Relaxed structures: Fm-3m K2SiF6(111) on P-3m1 HfS2(0001)

3 cells of K2SiF6(111) on 7 of HfS2(0001), with [1-21] along [5-4-10]; the film is strained by −0.8% and −0.8% in the plane and +0.8% along its normal. The learned potential PET-MAD placed the film on the substrate, for up to three pairs of terminations. DFT then relaxed up to 6 Å on each side of the interface, with the rest of the substrate held and the rest of the film rigid, and the same atoms of each slab alone.

The interface (72 F, 28 Hf, 24 K, 56 S and 12 Si atoms), relaxed in r2SCAN+rVV10:
192
Lattice="-1.8149 9.4306 0 -7.2596 -6.287 0 0 0 53.76" pbc="T T F"
S -7.261 -2.104 7.099
S -3.632 -2.104 7.099
S -5.446 1.04 7.099
S -1.817 1.04 7.099
S -7.261 4.183 7.099
S -3.631 4.183 7.099
S -1.817 7.327 7.099
Hf -5.45 -3.157 8.534
Hf -7.265 -0.014 8.534
Hf -3.635 -0.014 8.534
Hf -5.45 3.13 8.534
Hf -1.82 3.13 8.534
Hf -3.635 6.273 8.534
Hf -1.82 9.417 8.534
S -7.263 -4.199 9.969
S -5.448 -1.055 9.969
S -1.818 -1.055 9.969
S -7.263 2.088 9.969
S -3.633 2.088 9.969
S -5.448 5.232 9.969
S -1.818 5.232 9.969
S -7.26 -2.096 12.98
S -3.63 -2.096 12.98
S -5.445 1.048 12.98
S -1.815 1.048 12.98
S -7.26 4.191 12.98
S -3.63 4.191 12.98
S -1.815 7.335 12.98
Hf -5.445 -3.143 14.416
Hf -7.26 0 14.416
Hf -3.63 0 14.416
Hf 0 0 14.416
Hf -5.445 3.143 14.416
Hf -1.815 3.144 14.416
Hf -3.63 6.287 14.416
S -7.26 -4.191 15.852
S -5.445 -1.048 15.852
S -1.815 -1.048 15.852
S -7.26 2.096 15.852
S -3.63 2.096 15.852
S -5.445 5.239 15.852
S -1.815 5.239 15.852
S -7.26 -2.096 18.865
S -3.63 -2.096 18.865
S -5.445 1.048 18.865
S -1.815 1.048 18.865
S -7.26 4.191 18.865
S -3.63 4.191 18.865
S -1.815 7.335 18.865
Hf -5.445 -3.143 20.301
Hf -7.26 0 20.301
Hf -3.63 0 20.301
Hf 0 0 20.301
Hf -5.445 3.143 20.301
Hf -1.815 3.144 20.301
Hf -3.63 6.287 20.301
S -7.26 -4.191 21.737
S -5.445 -1.048 21.737
S -1.815 -1.048 21.737
S -7.26 2.096 21.737
S -3.63 2.096 21.737
S -5.445 5.239 21.737
S -1.815 5.239 21.737
S -7.262 -2.081 24.733
S -3.628 -2.088 24.733
S -5.446 1.056 24.742
S -1.816 1.056 24.742
S -7.266 4.199 24.733
S -3.635 4.202 24.741
S -1.817 7.344 24.741
Hf -5.446 -3.133 26.167
Hf -7.259 0.014 26.184
Hf -3.634 -0.002 26.175
Hf -0.003 0.005 26.184
Hf -5.459 3.159 26.175
Hf -1.808 3.157 26.168
Hf -3.631 6.295 26.182
S -7.26 -4.179 27.612
S -5.446 -1.043 27.617
S -1.819 -1.041 27.618
S -7.26 2.108 27.618
S -3.629 2.109 27.593
S -5.45 5.25 27.616
S -1.815 5.244 27.614
K -1.944 7.082 30.548
K -5.565 -3.398 30.553
F -7.551 -1.457 30.645
F -4.458 -0.832 30.713
F -2.09 -0.374 30.736
F -6.52 1.497 30.713
K -3.762 1.825 30.732
F -1.097 2.554 30.697
F -8.094 3.334 30.656
F -5.722 3.772 30.684
F -2.668 4.383 30.698
F -4.696 6.775 30.662
Si -6.795 2.884 31.638
Si -1.334 3.938 31.632
Si -3.145 -1.317 31.658
F -7.276 -2.795 32.614
F -4.193 -2.241 32.625
F -7.855 1.999 32.629
F -7.058 4.254 32.61
F -1.574 5.308 32.613
F -3.658 7.637 32.641
F -3.408 0.016 32.691
F -5.507 2.44 32.665
F -2.365 3.053 32.666
K -4.362 4.979 32.847
K -6.184 -0.266 32.851
K -0.726 0.794 32.853
K -3.151 -1.307 35.122
K -6.781 2.884 35.122
K -1.336 3.932 35.122
F -6.889 -4.671 35.3
F -6.011 -1.626 35.297
F -7.444 0.282 35.3
F -5.074 0.568 35.3
F -1.999 1.33 35.3
F -4.196 3.613 35.297
F -5.629 5.521 35.3
F -3.259 5.807 35.3
F -2.381 8.853 35.297
Si -6.176 -0.259 36.285
Si -0.731 0.789 36.285
Si -4.361 4.98 36.285
F -7.277 -1.087 37.269
F -4.909 -0.8 37.271
F -1.833 -0.039 37.269
F -6.341 1.109 37.27
F -0.896 2.156 37.27
F -8.539 3.391 37.271
F -5.463 4.152 37.269
F -3.094 4.439 37.271
F -4.526 6.348 37.27
K -5.571 -3.403 37.448
K -3.756 1.837 37.448
K -1.941 7.076 37.448
K -6.176 -0.259 39.722
K -0.732 0.789 39.722
K -4.361 4.98 39.722
F -6.839 -2.861 39.901
F -4.469 -2.575 39.9
F -3.591 0.47 39.898
F -8.099 1.616 39.9
F -5.024 2.378 39.901
F -2.654 2.664 39.9
F -7.221 4.661 39.898
F -1.776 5.709 39.898
F -3.209 7.617 39.901
Si -5.571 -3.402 40.885
Si -3.756 1.837 40.885
Si -1.941 7.076 40.885
F -6.673 -4.23 41.87
F -5.736 -2.035 41.871
F -7.934 0.248 41.871
F -4.858 1.009 41.87
F -2.489 1.296 41.871
F -3.921 3.204 41.871
F -6.119 5.487 41.871
F -3.043 6.248 41.87
F -2.106 8.444 41.871
K -3.151 -1.307 42.048
K -6.78 2.885 42.048
K -1.336 3.932 42.048
K -5.566 -3.4 44.33
K -3.751 1.839 44.33
K -1.936 7.078 44.33
F -7.543 -1.457 44.565
F -4.449 -0.842 44.568
F -2.098 -0.409 44.565
F -6.526 1.53 44.566
F -1.082 2.578 44.566
F -8.079 3.35 44.568
F -5.728 3.783 44.565
F -2.634 4.397 44.568
F -4.711 6.77 44.566
Si -3.147 -1.304 45.559
Si -6.777 2.887 45.559
Si -1.332 3.935 45.559
F -7.28 -2.815 46.517
F -4.203 -2.206 46.519
F -3.399 0.065 46.516
F -7.833 1.985 46.519
F -5.465 2.425 46.517
F -2.389 3.033 46.519
F -7.029 4.257 46.516
F -1.584 5.305 46.516
F -3.65 7.664 46.517
K -6.17 -0.257 46.648
K -0.725 0.791 46.648
K -4.355 4.982 46.648

The strained slab of Fm-3m K2SiF6(111) alone (72 F, 24 K and 12 Si atoms), relaxed in r2SCAN+rVV10:
108
Lattice="-1.8149 9.4306 0 -7.2596 -6.287 0 0 0 30.24" pbc="T T F"
K -5.574 -3.402 7.083
K -3.759 1.837 7.084
K -1.944 7.076 7.084
F -7.546 -1.444 7.204
F -4.47 -0.847 7.207
F -2.1 -0.397 7.205
F -6.525 1.517 7.206
F -1.08 2.565 7.205
F -8.1 3.344 7.206
F -5.73 3.795 7.205
F -2.656 4.391 7.207
F -4.71 6.756 7.206
Si -3.154 -1.306 8.161
Si -6.785 2.885 8.161
Si -1.339 3.933 8.161
F -7.294 -2.809 9.156
F -4.2 -2.208 9.158
F -3.411 0.051 9.158
F -7.83 1.985 9.158
F -5.48 2.43 9.157
F -2.384 3.032 9.159
F -7.041 4.243 9.157
F -1.595 5.29 9.157
F -3.665 7.668 9.156
K -6.178 -0.258 9.378
K -0.734 0.79 9.377
K -4.363 4.981 9.377
K -3.149 -1.303 11.658
K -6.779 2.888 11.658
K -1.334 3.936 11.658
F -6.887 -4.667 11.835
F -6.009 -1.622 11.833
F -7.441 0.286 11.836
F -5.072 0.572 11.835
F -1.997 1.334 11.836
F -4.194 3.617 11.833
F -5.626 5.525 11.836
F -3.257 5.811 11.835
F -2.379 8.856 11.833
Si -6.173 -0.255 12.82
Si -0.729 0.793 12.82
Si -4.359 4.984 12.82
F -7.275 -1.083 13.805
F -4.907 -0.796 13.807
F -1.83 -0.035 13.805
F -6.339 1.112 13.806
F -0.894 2.16 13.806
F -8.537 3.395 13.807
F -5.46 4.156 13.805
F -3.092 4.443 13.807
F -4.524 6.352 13.806
K -5.568 -3.399 13.984
K -3.753 1.841 13.984
K -1.938 7.08 13.984
K -6.174 -0.255 16.258
K -0.729 0.792 16.258
K -4.359 4.984 16.258
F -6.836 -2.858 16.437
F -4.467 -2.572 16.436
F -3.589 0.474 16.433
F -8.097 1.62 16.436
F -5.021 2.382 16.437
F -2.652 2.668 16.436
F -7.219 4.665 16.433
F -1.774 5.713 16.433
F -3.207 7.621 16.437
Si -5.569 -3.399 17.421
Si -3.754 1.841 17.421
Si -1.939 7.08 17.421
F -6.67 -4.226 18.405
F -5.734 -2.031 18.407
F -7.932 0.252 18.407
F -4.855 1.013 18.405
F -2.487 1.3 18.407
F -3.919 3.208 18.407
F -6.117 5.491 18.407
F -3.04 6.252 18.405
F -2.104 8.447 18.407
K -3.148 -1.303 18.584
K -6.778 2.888 18.584
K -1.333 3.936 18.584
K -5.564 -3.396 20.866
K -3.749 1.843 20.866
K -1.934 7.082 20.866
F -7.541 -1.453 21.1
F -4.447 -0.838 21.104
F -2.096 -0.405 21.1
F -6.524 1.534 21.102
F -1.079 2.582 21.102
F -8.076 3.353 21.104
F -5.726 3.786 21.1
F -2.631 4.401 21.104
F -4.709 6.774 21.102
Si -3.145 -1.3 22.095
Si -6.775 2.891 22.095
Si -1.33 3.939 22.095
F -7.277 -2.811 23.053
F -4.201 -2.202 23.055
F -3.397 0.069 23.052
F -7.831 1.989 23.055
F -5.462 2.428 23.053
F -2.386 3.037 23.055
F -7.027 4.261 23.052
F -1.582 5.308 23.052
F -3.648 7.668 23.053
K -6.168 -0.253 23.184
K -0.723 0.795 23.184
K -4.353 4.986 23.184
